Relaxed point defects in KCs11Mg2Ge16 (P21)

Each is one defect in a periodic cell, named by the atoms that it adds and removes. Nearby atoms may have rearranged, and its site needn't be the most stable one. Unless it was free, the lattice is the bulk crystal's, which may come from another functional.

One Ge vacancy (Cs22Ge31K2Mg4, charge +2), relaxed in r2SCAN:
59
Lattice="0.0336 0 13.5712 13.5947 0 0.01 0 13.7101 0" pbc="T T T"
Cs 9.127 6.229 0.099
Cs 2.462 6.204 0.152
Cs 11.485 13.059 0.172
Ge 8.019 0.554 0.821
Ge 12.607 7.239 0.799
Ge 11.273 9.378 0.802
Ge 9.461 2.608 0.975
Cs 7.603 10.21 1.026
K 12.716 3.764 1.236
Ge 13.364 9.368 2.201
Ge 7.381 2.603 2.39
Cs 3.546 2.5 2.737
Cs 3.563 9.249 2.656
Ge 11.175 7.991 2.891
Ge 9.48 1.101 2.983
Mg 6.945 0.045 3.358
Mg 0.035 6.866 3.385
Ge 4.393 12.708 3.679
Ge 2.557 5.841 3.9
Cs 10.438 11.383 4.063
Cs 10.037 4.65 4.155
Ge 0.446 4.274 4.347
Ge 6.477 11.217 4.366
Cs 0.761 10.152 5.738
Ge 4.371 11.25 5.727
Cs 6.129 3.465 5.787
Ge 2.452 4.293 5.868
Ge 5.791 13.316 5.857
Ge 0.981 6.327 5.96
Cs 2.226 0.61 6.251
Cs 4.506 7.591 6.613
Cs 9.2 0.712 6.784
Cs 11.224 7.505 6.919
Ge 12.648 13.134 7.589
Ge 7.814 6.402 7.694
Cs 12.854 3.443 7.82
Ge 9.231 4.335 7.814
Cs 7.506 10.362 7.769
Ge 11.183 11.108 7.771
Ge 7.145 4.337 9.214
Ge 13.207 11.092 9.249
Cs 3.512 11.407 9.344
Cs 3.379 4.613 9.41
Ge 11.033 12.662 9.696
Ge 9.265 5.799 9.853
Mg 13.502 13.638 10.062
Mg 6.744 6.929 10.188
Ge 4.188 7.942 10.59
Cs 9.768 2.19 10.912
Cs 10.115 9.253 10.894
Ge 2.267 1.01 10.953
Ge 6.251 9.52 11.15
Ge 0.131 1.985 11.883
K 0.666 9.563 12.265
Ge 4.193 9.454 12.595
Cs 6.143 3.57 12.678
Ge 5.725 7.458 12.715
Ge 2.28 2.585 12.76
Cs 4.722 12.986 13.479

One Ge vacancy (Cs22Ge31K2Mg4, charge -2), relaxed in r2SCAN:
59
Lattice="0.0336 0 13.5712 13.5947 0 0.01 0 13.7101 0" pbc="T T T"
Cs 9.102 6.149 0.045
Cs 4.114 13.011 0.079
Cs 12.095 13.358 0.227
Ge 12.601 7.318 0.74
Ge 11.22 9.439 0.774
Cs 7.552 10.445 0.841
Ge 8.001 0.486 0.85
K 12.955 3.63 0.899
Ge 9.477 2.517 0.979
Ge 13.3 9.441 2.192
Ge 7.382 2.6 2.369
Cs 3.391 2.464 2.734
Cs 3.543 9.22 2.66
Ge 11.143 8.006 2.841
Ge 9.438 1.049 3.019
Mg 0.04 6.907 3.301
Mg 6.861 0.054 3.364
Ge 4.299 12.748 3.84
Ge 2.562 5.891 3.864
Cs 10.305 11.352 4.049
Cs 10.234 4.541 4.091
Ge 0.437 4.34 4.291
Ge 6.396 11.193 4.32
Cs 0.692 10.346 5.715
Cs 6.067 3.466 5.758
Ge 4.376 11.217 5.826
Ge 2.396 4.379 5.864
Ge 0.931 6.418 5.888
Ge 5.861 13.244 5.926
Cs 4.313 7.545 6.84
Cs 2.457 0.744 6.937
Cs 9.24 0.678 6.893
Cs 11.225 7.54 6.897
Ge 7.754 6.397 7.631
Ge 9.244 4.367 7.721
Cs 7.49 10.271 7.741
Ge 11.124 11.127 7.725
Ge 12.669 13.139 7.673
Cs 12.904 3.419 7.902
Ge 7.19 4.3 9.172
Ge 13.162 11.104 9.25
Cs 3.51 11.499 9.51
Cs 3.193 4.352 9.701
Ge 9.275 5.854 9.739
Ge 11.105 12.694 9.731
Mg 6.708 6.823 10.183
Mg 0.058 0.022 10.287
Ge 4.172 7.873 10.618
Cs 10.149 9.311 10.845
Ge 2.476 0.959 10.868
Cs 10.193 2.34 10.917
Ge 6.26 9.412 11.122
Ge 0.347 2.577 11.246
K 0.704 9.717 12.233
Cs 5.947 3.077 12.458
Ge 4.241 9.384 12.622
Ge 5.73 7.357 12.722
Ge 2.117 2.239 13.024
Cs 2.376 5.976 13.481

One Ge vacancy (Cs22Ge31K2Mg4, charge +1, atomic moments summing to 0.3 μB), relaxed in r2SCAN:
59
Lattice="0.0336 0 13.5712 13.5947 0 0.01 0 13.7101 0" pbc="T T T"
Cs 2.467 6.195 0.126
Cs 9.13 6.229 0.107
Cs 11.524 13.103 0.137
Ge 7.981 0.576 0.8
Ge 12.607 7.242 0.801
Ge 11.261 9.38 0.805
Cs 7.57 10.342 0.937
Ge 9.462 2.607 0.977
K 12.826 3.706 1.162
Ge 13.357 9.373 2.204
Ge 7.384 2.622 2.395
Cs 3.487 2.488 2.737
Cs 3.587 9.22 2.658
Ge 11.177 7.993 2.897
Ge 9.458 1.077 2.966
Mg 6.912 0.053 3.331
Mg 0.038 6.857 3.38
Ge 4.367 12.712 3.685
Ge 2.549 5.841 3.922
Cs 10.407 11.373 4.051
Cs 10.108 4.609 4.159
Ge 6.465 11.22 4.336
Ge 0.439 4.268 4.371
Cs 0.743 10.177 5.732
Ge 4.373 11.242 5.726
Cs 6.113 3.471 5.79
Ge 5.8 13.306 5.846
Ge 2.438 4.31 5.904
Ge 0.951 6.332 5.969
Cs 2.294 0.644 6.446
Cs 4.424 7.566 6.735
Cs 9.212 0.695 6.789
Cs 11.226 7.504 6.94
Ge 12.639 13.1 7.588
Ge 7.813 6.39 7.692
Cs 7.487 10.342 7.743
Ge 9.243 4.326 7.815
Ge 11.134 11.11 7.753
Cs 12.927 3.397 7.955
Ge 7.158 4.324 9.22
Ge 13.155 11.045 9.241
Cs 3.493 11.427 9.364
Cs 3.351 4.481 9.514
Ge 11.062 12.663 9.704
Ge 9.269 5.801 9.847
Mg 13.593 13.599 10.059
Mg 6.735 6.908 10.194
Ge 4.179 7.917 10.619
Ge 2.316 1.066 10.685
Cs 9.853 2.208 10.921
Cs 10.105 9.264 10.886
Ge 6.245 9.512 11.109
Ge 0.231 1.947 11.885
K 0.67 9.632 12.29
Ge 4.212 9.477 12.591
Ge 2.341 2.6 12.723
Cs 6.108 3.562 12.674
Ge 5.75 7.486 12.729
Cs 4.492 13.12 13.427

One interstitial Mg atom (Cs22Ge32K2Mg5, charge +2), relaxed in r2SCAN:
61
Lattice="0.0336 0 13.5712 13.5947 0 0.01 0 13.7101 0" pbc="T T T"
Cs 4.322 12.965 0.105
Cs 9.007 6.207 0.302
Ge 11.565 9.332 0.684
Ge 12.652 7.064 0.815
Ge 7.935 0.674 0.882
Ge 9.551 2.609 0.963
K 13.203 3.361 0.965
Mg 1.88 7.31 1.066
Cs 7.951 10.643 1.129
Ge 13.594 9.255 2.148
Ge 7.531 2.749 2.458
Cs 3.708 2.802 2.489
Cs 4.671 8.947 2.846
Ge 11.337 8.063 2.857
Ge 9.543 1.095 2.965
Mg 6.995 0.187 3.456
Mg 13.6 6.807 3.508
Ge 4.57 12.649 3.814
Ge 2.599 6.108 3.873
Cs 10.373 4.515 4.131
Cs 10.802 11.577 4.085
Ge 0.659 4.28 4.24
Ge 6.792 11.353 4.549
Ge 2.647 4.406 5.731
Cs 0.996 10.203 5.654
Cs 6.299 3.582 5.832
Ge 4.638 11.217 5.87
Ge 0.982 6.281 5.987
Ge 5.939 13.371 5.993
Cs 2.494 0.673 6.524
Cs 11.228 7.593 6.845
Cs 9.292 0.76 6.905
Cs 4.394 7.565 6.937
Cs 12.958 3.199 7.603
Ge 12.773 13.071 7.584
Ge 11.234 11.103 7.696
Ge 9.366 4.589 7.907
Ge 7.817 6.571 7.9
Cs 7.598 10.429 7.963
Ge 13.224 11.036 9.232
Ge 7.311 4.367 9.314
Cs 3.616 4.147 9.425
Cs 3.42 11.255 9.492
Ge 11.153 12.664 9.656
Ge 9.311 5.95 10.025
Mg 0.073 13.652 10.133
Mg 6.675 6.817 10.402
Ge 2.569 0.941 10.652
Ge 4.054 7.672 10.822
Cs 10.216 2.411 10.914
Cs 10.324 9.289 10.857
Cs 0.519 6.332 11.025
Ge 0.463 2.506 11.099
Ge 2.475 2.52 12.61
Cs 6.131 3.336 12.634
K 0.681 10.722 12.586
Ge 0.985 0.486 12.718
Ge 5.887 8.04 12.798
Ge 3.598 9.064 12.836
Ge 3.951 6.383 13.032
Cs 11.273 13.114 13.53

One interstitial Mg atom (Cs22Ge32K2Mg5, charge +1, atomic moments summing to 0.2 μB), loosely relaxed in r2SCAN:
61
Lattice="0.0336 0 13.5712 13.5947 0 0.01 0 13.7101 0" pbc="T T T"
Cs 4.342 12.95 0.112
Cs 9.063 6.23 0.289
Ge 11.608 9.391 0.711
Ge 12.658 7.097 0.763
Ge 7.933 0.656 0.879
K 13.205 3.446 0.877
Ge 9.544 2.6 0.963
Mg 1.853 7.391 1.021
Cs 7.94 10.584 1.108
Ge 0.006 9.314 2.219
Ge 7.527 2.725 2.463
Cs 3.696 2.8 2.468
Ge 11.338 8.062 2.832
Cs 4.68 8.89 2.889
Ge 9.543 1.077 2.959
Mg 6.996 0.175 3.456
Mg 0.013 6.802 3.455
Ge 4.577 12.641 3.819
Ge 2.584 6.066 3.868
Cs 10.368 4.527 4.104
Cs 10.81 11.561 4.097
Ge 0.629 4.25 4.185
Ge 6.798 11.348 4.554
Ge 2.59 4.352 5.724
Cs 1.005 10.154 5.708
Cs 6.267 3.609 5.819
Ge 4.645 11.215 5.877
Ge 0.942 6.239 5.961
Ge 5.949 13.371 5.993
Cs 2.497 0.651 6.54
Cs 11.214 7.588 6.844
Cs 9.292 0.786 6.898
Cs 4.337 7.535 6.982
Cs 12.945 3.211 7.601
Ge 12.757 13.076 7.594
Ge 11.215 11.111 7.731
Ge 9.344 4.605 7.887
Ge 7.766 6.572 7.885
Cs 7.583 10.404 7.979
Ge 7.289 4.385 9.307
Ge 13.212 11.047 9.255
Cs 3.594 4.215 9.435
Cs 3.407 11.217 9.482
Ge 11.139 12.694 9.674
Ge 9.287 5.966 10.01
Mg 0.079 13.651 10.139
Mg 6.663 6.856 10.435
Ge 2.596 0.92 10.628
Ge 4.04 7.731 10.785
Cs 10.229 2.457 10.909
Cs 10.381 9.255 10.892
Cs 0.495 6.386 10.978
Ge 0.491 2.502 11.09
Ge 2.513 2.497 12.585
K 0.758 10.682 12.614
Ge 1.018 0.473 12.707
Cs 6.15 3.424 12.663
Ge 3.728 9.081 12.863
Ge 3.853 6.388 12.965
Ge 5.931 7.855 12.958
Cs 11.304 13.127 13.546

One interstitial Ge atom (Cs22Ge33K2Mg4, charge +2), loosely relaxed in r2SCAN:
61
Lattice="0.0336 0 13.5712 13.5947 0 0.01 0 13.7101 0" pbc="T T T"
Cs 11.437 12.997 0.253
Cs 8.88 6.259 0.567
Ge 7.971 0.579 0.745
Ge 12.537 7.205 0.736
K 12.889 3.558 0.842
Ge 11.203 9.327 0.824
Ge 9.46 2.596 0.93
Cs 7.62 10.464 0.903
Ge 13.335 9.318 2.177
Ge 7.356 2.624 2.306
Cs 3.055 2.114 2.616
Cs 3.681 9.122 2.697
Ge 9.415 1.072 2.923
Ge 11.203 7.92 2.9
Mg 0.137 6.804 3.236
Mg 6.898 0.024 3.276
Ge 2.675 5.687 3.734
Ge 4.413 12.617 3.741
Cs 10.367 11.321 3.984
Cs 10.33 4.463 4.128
Ge 0.48 4.269 4.241
Ge 6.565 11.18 4.379
Cs 5.946 3.306 5.453
Cs 0.865 10.615 5.456
Ge 2.485 4.227 5.761
Ge 1.133 6.33 5.791
Ge 4.503 11.189 5.807
Ge 5.893 13.279 5.842
Cs 9.339 0.575 6.643
Cs 11.657 7.844 6.556
Cs 2.514 0.679 6.743
Cs 4.489 7.536 6.678
Ge 11.233 11.171 7.629
Cs 12.963 3.209 7.657
Ge 12.704 13.197 7.667
Ge 8.859 4.102 7.992
Cs 7.563 10.698 7.963
Ge 8.309 6.683 8.181
Ge 6.602 4.79 8.762
Ge 10.466 5.687 9.111
Ge 13.246 11.042 9.128
Cs 3.382 11.457 9.384
Cs 2.643 4.811 9.499
Ge 11.13 12.548 9.707
Mg 0.043 13.615 10.198
Mg 6.592 7.191 10.383
Ge 2.478 1.196 10.543
Ge 8.478 5.129 10.45
Ge 4.095 8.037 10.633
Cs 10.424 9.107 10.833
Cs 10.157 1.946 11.031
Ge 0.263 2.477 11.243
Ge 6.154 9.673 11.195
K 0.66 10.256 12.512
Ge 2.362 2.572 12.63
Cs 5.939 3.418 12.628
Ge 1.1 0.403 12.689
Ge 4.12 9.521 12.651
Ge 5.619 7.554 12.827
Cs 4.535 13.111 13.384
Cs 2.347 6.148 13.541

One interstitial Ge atom (Cs22Ge33K2Mg4, charge -2), relaxed in r2SCAN:
61
Lattice="0.0336 0 13.5712 13.5947 0 0.01 0 13.7101 0" pbc="T T T"
Cs 11.201 13.051 0.018
K 12.723 3.661 0.638
Ge 12.494 7.304 0.691
Ge 7.813 0.565 0.816
Cs 7.56 10.477 0.821
Cs 8.59 6.301 0.932
Ge 11.203 9.441 0.859
Ge 9.378 2.521 0.962
Ge 13.362 9.37 2.175
Ge 7.336 2.591 2.435
Cs 3.63 9.147 2.531
Cs 3.392 2.334 2.597
Ge 11.224 7.994 2.902
Ge 9.344 0.946 2.961
Mg 0.09 6.811 3.179
Mg 6.854 13.694 3.385
Ge 2.63 5.789 3.703
Ge 4.336 12.619 3.747
Cs 10.304 4.379 4.077
Cs 10.404 11.366 4.07
Ge 0.501 4.25 4.155
Ge 6.445 11.108 4.344
Ge 2.48 4.285 5.711
Ge 1.032 6.333 5.743
Cs 0.758 10.162 5.675
Ge 4.36 11.09 5.743
Cs 6.129 3.366 5.885
Ge 5.795 13.144 5.907
Cs 11.168 7.546 6.508
Cs 2.343 0.664 6.646
Cs 4.583 7.435 6.668
Cs 9.166 0.57 6.874
Ge 9.176 4.127 7.552
Ge 12.613 13.128 7.647
Ge 7.902 6.319 7.677
Ge 11.244 11.014 7.705
Cs 12.837 3.665 7.821
Cs 7.586 10.166 7.804
Ge 10.054 5.836 9.208
Ge 13.28 11.035 9.168
Ge 7.254 4.215 9.259
Cs 3.331 4.481 9.426
Cs 3.477 11.387 9.352
Ge 11.106 12.45 9.744
Mg 13.584 13.641 10.16
Mg 6.958 6.884 10.362
Ge 4.321 7.885 10.531
Ge 2.471 1.077 10.593
Cs 10.063 2.129 10.779
Cs 10.508 8.766 10.923
Ge 0.325 2.519 11.15
Ge 6.247 9.556 11.165
Ge 8.727 5.208 11.265
Ge 4.015 9.536 12.417
K 0.639 10.412 12.506
Ge 2.367 2.544 12.63
Cs 6.071 3.513 12.59
Ge 0.971 0.454 12.699
Ge 5.627 7.636 12.816
Cs 2.313 6.237 13.334
Cs 4.446 13.066 13.375

One interstitial Ge atom (Cs22Ge33K2Mg4, charge -4), relaxed in r2SCAN:
61
Lattice="0.0336 0 13.5712 13.5947 0 0.01 0 13.7101 0" pbc="T T T"
Cs 2.269 6.171 0.089
Cs 11.137 13.051 0.14
Cs 9.1 6.155 0.372
Ge 7.58 0.89 0.536
Ge 9.519 2.487 0.915
Ge 12.543 7.239 0.955
Cs 7.59 10.513 0.999
K 12.817 2.985 1.114
Ge 11.269 9.437 1.067
Ge 7.477 2.818 2.319
Ge 13.497 9.252 2.315
Cs 3.597 2.497 2.553
Cs 3.707 9.171 2.743
Ge 9.979 1.321 3.095
Mg 7.405 0.152 3.191
Ge 11.366 8.044 3.171
Mg 0.132 6.381 3.435
Ge 4.678 12.691 3.532
Ge 13.593 3.761 4.211
Cs 10.017 4.772 4.164
Ge 2.791 6.02 4.181
Cs 11.043 11.669 4.167
Ge 12.137 1.691 4.419
Ge 6.702 11.326 4.414
Ge 2.165 3.956 5.537
Cs 1.804 0.397 5.595
Cs 5.962 3.625 5.626
Ge 4.496 11.384 5.707
Ge 5.887 13.497 5.698
Cs 0.84 9.744 5.897
Ge 1.049 6.114 6.105
Cs 9.398 0.747 6.714
Cs 4.537 7.78 6.899
Cs 11.362 7.305 7.062
Cs 12.824 3.157 7.793
Ge 7.857 6.557 7.793
Cs 7.577 10.568 7.837
Ge 12.785 12.83 7.758
Ge 9.117 4.382 7.869
Ge 11.251 10.863 7.858
Ge 6.946 4.46 9.127
Cs 2.975 4.508 9.245
Cs 3.307 11.498 9.328
Ge 13.091 10.864 9.58
Ge 11.02 12.517 9.734
Ge 9.113 5.731 9.991
Mg 6.676 6.983 10.272
Mg 13.545 13.543 10.278
Ge 2.365 1.12 10.577
Ge 4.136 7.898 10.715
Cs 9.762 2.16 10.925
Cs 10.169 9.106 11.084
Ge 6.15 9.597 11.132
Ge 0.15 2.392 11.324
Cs 5.899 3.737 12.575
Ge 4.124 9.517 12.627
Ge 2.281 2.525 12.658
Ge 1.049 0.334 12.76
Ge 5.741 7.601 12.822
K 0.661 10.309 12.751
Cs 4.536 13.116 13.344

One interstitial Ge atom (Cs22Ge33K2Mg4, charge +1, atomic moments summing to 0.4 μB), relaxed in r2SCAN:
61
Lattice="0.0336 0 13.5712 13.5947 0 0.01 0 13.7101 0" pbc="T T T"
Cs 11.403 12.991 0.177
Cs 8.859 6.26 0.546
Ge 7.963 0.576 0.745
Ge 12.529 7.215 0.725
K 12.89 3.563 0.839
Ge 11.187 9.331 0.809
Ge 9.464 2.582 0.933
Cs 7.604 10.468 0.884
Ge 13.307 9.329 2.18
Ge 7.353 2.619 2.305
Cs 3.136 2.164 2.612
Cs 3.659 9.142 2.685
Ge 9.412 1.056 2.924
Ge 11.178 7.916 2.88
Mg 0.114 6.815 3.231
Mg 6.899 0.022 3.288
Ge 2.662 5.725 3.721
Ge 4.413 12.621 3.75
Cs 10.359 11.314 3.998
Cs 10.304 4.458 4.137
Ge 0.483 4.282 4.228
Ge 6.558 11.171 4.384
Cs 5.996 3.318 5.522
Cs 0.848 10.512 5.522
Ge 2.491 4.253 5.743
Ge 1.124 6.352 5.784
Ge 4.494 11.179 5.809
Ge 5.896 13.264 5.855
Cs 11.571 7.795 6.524
Cs 9.325 0.6 6.691
Cs 4.575 7.475 6.7
Cs 2.516 0.685 6.751
Cs 12.974 3.214 7.636
Ge 11.242 11.145 7.645
Ge 12.699 13.183 7.679
Ge 8.848 4.218 7.802
Cs 7.568 10.651 7.996
Ge 8.322 6.732 8.224
Ge 6.635 4.683 8.856
Ge 10.538 5.569 9.102
Ge 13.25 11.038 9.152
Cs 3.387 11.44 9.397
Cs 2.721 4.794 9.484
Ge 11.123 12.522 9.727
Mg 0.034 13.627 10.205
Mg 6.545 7.134 10.385
Ge 8.535 5.292 10.478
Ge 2.478 1.193 10.551
Ge 4.062 8.027 10.691
Cs 10.458 8.934 10.792
Cs 10.122 2.021 10.958
Ge 0.269 2.492 11.24
Ge 6.132 9.663 11.226
K 0.646 10.235 12.504
Ge 2.37 2.585 12.63
Cs 5.981 3.484 12.572
Ge 4.07 9.572 12.648
Ge 1.099 0.419 12.697
Ge 5.618 7.62 12.868
Cs 4.55 13.138 13.362
Cs 2.352 6.169 13.533

One interstitial Ge atom (Cs22Ge33K2Mg4, charge -1, atomic moments summing to 0.4 μB), relaxed in r2SCAN:
61
Lattice="0.0336 0 13.5712 13.5947 0 0.01 0 13.7101 0" pbc="T T T"
Cs 11.248 13.024 0.08
K 12.822 3.592 0.74
Ge 12.483 7.279 0.697
Ge 7.842 0.558 0.818
Cs 7.543 10.447 0.826
Cs 8.642 6.268 0.907
Ge 11.175 9.406 0.85
Ge 9.4 2.52 0.981
Ge 13.332 9.363 2.167
Ge 7.338 2.591 2.428
Cs 3.376 2.315 2.605
Cs 3.61 9.151 2.553
Ge 11.207 7.973 2.903
Ge 9.357 0.962 2.967
Mg 0.089 6.81 3.179
Mg 6.849 13.7 3.373
Ge 2.632 5.779 3.686
Ge 4.334 12.613 3.753
Cs 10.327 4.373 4.106
Cs 10.384 11.345 4.062
Ge 0.503 4.253 4.168
Ge 6.453 11.116 4.342
Ge 2.495 4.285 5.702
Ge 1.057 6.341 5.738
Cs 0.768 10.212 5.663
Cs 6.116 3.359 5.843
Ge 4.38 11.099 5.758
Ge 5.804 13.162 5.9
Cs 11.264 7.598 6.532
Cs 2.337 0.663 6.629
Cs 4.595 7.418 6.644
Cs 9.2 0.57 6.836
Ge 9.121 4.147 7.615
Ge 7.997 6.373 7.719
Ge 11.239 11.057 7.705
Ge 12.618 13.16 7.668
Cs 12.865 3.621 7.814
Cs 7.591 10.26 7.804
Ge 7.104 4.265 9.205
Ge 10.161 5.819 9.221
Ge 13.272 11.053 9.174
Cs 3.204 4.504 9.426
Cs 3.471 11.405 9.355
Ge 11.106 12.476 9.756
Mg 6.794 6.923 10.232
Mg 13.595 13.642 10.184
Ge 4.231 7.915 10.524
Ge 2.474 1.078 10.605
Cs 10.089 2.101 10.854
Cs 10.454 8.862 10.894
Ge 8.655 5.201 11.104
Ge 6.25 9.521 11.127
Ge 0.323 2.509 11.184
Ge 4.091 9.51 12.461
K 0.659 10.38 12.511
Ge 2.378 2.539 12.642
Cs 6.044 3.459 12.593
Ge 0.993 0.442 12.721
Ge 5.643 7.541 12.742
Cs 2.296 6.219 13.34
Cs 4.457 13.069 13.401

One interstitial Ge atom (Cs22Ge33K2Mg4, charge -3, atomic moments summing to 0.4 μB), loosely relaxed in r2SCAN:
61
Lattice="0.0336 0 13.5712 13.5947 0 0.01 0 13.7101 0" pbc="T T T"
Cs 2.273 6.198 0.039
Cs 11.309 13.106 0.236
Cs 9.091 6.257 0.362
Ge 7.781 0.795 0.674
Ge 9.478 2.622 0.926
Ge 12.537 7.232 0.937
K 12.851 3.148 1.012
Ge 11.299 9.45 1.044
Cs 7.628 10.525 1
Ge 13.51 9.23 2.309
Ge 7.45 2.788 2.395
Cs 3.493 2.508 2.549
Cs 3.702 9.111 2.733
Ge 9.733 1.282 3.043
Ge 11.351 8.047 3.147
Mg 7.2 0.141 3.309
Mg 0.119 6.395 3.419
Ge 4.63 12.669 3.538
Cs 10.964 11.654 4.147
Ge 13.568 3.766 4.166
Cs 10.008 4.775 4.192
Ge 2.772 5.959 4.177
Ge 12.114 1.655 4.263
Ge 6.676 11.305 4.441
Cs 1.748 0.346 5.526
Ge 2.116 3.921 5.545
Cs 5.902 3.595 5.7
Ge 4.462 11.337 5.683
Ge 5.814 13.456 5.765
Cs 0.805 9.737 5.894
Ge 1.02 6.099 6.082
Cs 9.381 0.721 6.719
Cs 4.527 7.749 6.89
Cs 11.354 7.307 7.089
Cs 12.794 3.122 7.744
Ge 7.843 6.512 7.804
Cs 7.584 10.508 7.85
Ge 12.756 12.876 7.756
Ge 9.116 4.35 7.894
Ge 11.244 10.894 7.862
Ge 6.957 4.431 9.176
Cs 2.962 4.528 9.237
Cs 3.35 11.508 9.317
Ge 13.135 10.904 9.526
Ge 11.044 12.525 9.767
Ge 9.129 5.728 9.999
Mg 6.688 6.972 10.288
Mg 13.579 13.567 10.273
Ge 2.411 1.133 10.552
Ge 4.162 7.936 10.707
Cs 9.866 2.178 10.922
Cs 10.227 9.108 11.069
Ge 6.203 9.592 11.161
Ge 0.209 2.423 11.296
Ge 2.348 2.559 12.619
Cs 5.997 3.688 12.632
Ge 4.155 9.541 12.631
Ge 1.11 0.376 12.748
K 0.696 10.326 12.732
Ge 5.735 7.595 12.834
Cs 4.582 13.149 13.342

Cs in place of one Ge atom (Cs23Ge31K2Mg4, charge +1, atomic moments summing to 0.6 μB), loosely relaxed in r2SCAN:
60
Lattice="0.0336 0 13.5712 13.5947 0 0.01 0 13.7101 0" pbc="T T T"
Cs 2.461 6.024 0.134
Cs 9.101 6.37 0.219
Cs 1.956 12.528 0.625
Ge 7.931 0.756 0.797
Ge 12.616 7.219 0.802
Ge 11.371 9.426 0.763
Cs 7.513 10.558 0.883
Ge 9.472 2.736 1.002
K 12.9 3.592 1.058
Ge 13.537 9.358 2.071
Ge 7.434 2.744 2.477
Cs 3.602 2.51 2.715
Cs 3.829 9.051 2.695
Ge 9.476 1.128 2.93
Ge 11.324 8.125 2.914
Mg 6.876 0.139 3.291
Mg 0.103 6.845 3.347
Ge 4.344 12.717 3.612
Ge 2.585 5.826 3.974
Cs 10.392 11.45 4.013
Cs 10.231 4.66 4.2
Ge 0.475 4.236 4.319
Ge 6.463 11.292 4.298
Cs 0.647 10.192 5.657
Ge 4.351 11.258 5.663
Cs 6.07 3.573 5.832
Ge 5.738 13.355 5.791
Ge 2.393 4.301 5.949
Ge 0.882 6.305 5.949
Cs 2.284 0.663 6.528
Cs 9.148 0.769 6.771
Cs 4.276 7.563 6.878
Cs 11.206 7.528 7.05
Ge 12.586 13.098 7.599
Cs 7.416 10.311 7.65
Ge 10.998 11.161 7.689
Ge 7.704 6.456 7.766
Ge 9.159 4.417 7.899
Cs 12.885 3.359 7.969
Cs 3.126 11.239 9.204
Ge 7.07 4.379 9.308
Ge 12.959 11.047 9.258
Cs 3.168 4.362 9.645
Ge 10.93 12.728 9.646
Ge 9.154 5.903 9.928
Mg 13.503 13.613 10.132
Mg 6.607 6.969 10.255
Ge 4.033 7.937 10.739
Ge 2.349 0.845 10.758
Cs 9.939 9.373 10.891
Cs 10.088 2.456 10.954
Ge 6.074 9.6 11.018
Ge 0.253 2.111 11.665
Cs 5.639 13.427 11.724
K 0.562 9.212 11.99
Ge 4.108 9.665 12.593
Ge 2.48 2.282 12.774
Cs 6.064 3.789 12.837
Ge 5.681 7.696 12.8
Cs 11.353 13.16 13.514

Cs in place of one Ge atom (Cs23Ge31K2Mg4, charge +3), relaxed in r2SCAN:
60
Lattice="0.0336 0 13.5712 13.5947 0 0.01 0 13.7101 0" pbc="T T T"
Cs 9.16 6.224 0.044
Cs 2.525 6.226 0.081
Ge 12.702 7.34 0.716
Ge 8.045 0.537 0.796
Ge 11.252 9.387 0.752
Ge 9.586 2.527 0.938
Cs 7.586 10.198 0.902
K 12.741 3.937 0.997
Ge 13.288 9.452 2.235
Ge 7.544 2.586 2.401
Cs 3.729 2.634 2.621
Cs 3.482 9.325 2.588
Ge 11.166 7.925 2.788
Ge 9.574 0.976 2.924
Mg 6.941 0.044 3.308
Mg 0.034 6.877 3.309
Ge 4.271 12.882 3.744
Cs 13.335 0.47 3.808
Ge 2.525 5.834 3.835
Cs 10.093 11.123 4.016
Cs 10.095 4.63 4.12
Ge 0.443 4.215 4.201
Ge 6.301 11.215 4.186
Cs 6.166 3.507 5.722
Ge 4.322 11.306 5.708
Ge 2.43 4.231 5.762
Cs 0.818 10.023 5.769
Ge 5.893 13.268 5.812
Ge 0.904 6.219 5.88
Cs 4.501 7.584 6.512
Cs 9.218 0.751 6.744
Cs 11.207 7.524 6.847
Cs 2.708 0.748 6.891
Ge 12.806 13.157 7.484
Ge 7.822 6.415 7.635
Ge 11.254 11.181 7.589
Cs 7.504 10.385 7.678
Ge 9.237 4.345 7.754
Cs 12.864 3.494 7.874
Ge 7.149 4.348 9.154
Ge 13.222 11.1 9.153
Cs 3.394 4.68 9.347
Cs 3.526 11.356 9.347
Ge 11.086 12.719 9.518
Ge 9.274 5.798 9.796
Mg 13.557 13.615 10.021
Mg 6.768 6.948 10.123
Ge 4.215 7.969 10.538
Ge 2.33 1.084 10.811
Cs 9.759 2.194 10.836
Cs 10.175 9.257 10.766
Ge 6.287 9.537 11.079
Ge 0.218 1.781 12.001
K 0.707 9.625 12.234
Ge 4.244 9.476 12.549
Cs 6.23 3.576 12.644
Ge 5.765 7.473 12.644
Ge 2.37 2.595 12.671
Cs 11.335 12.935 13.434
Cs 4.717 12.998 13.479
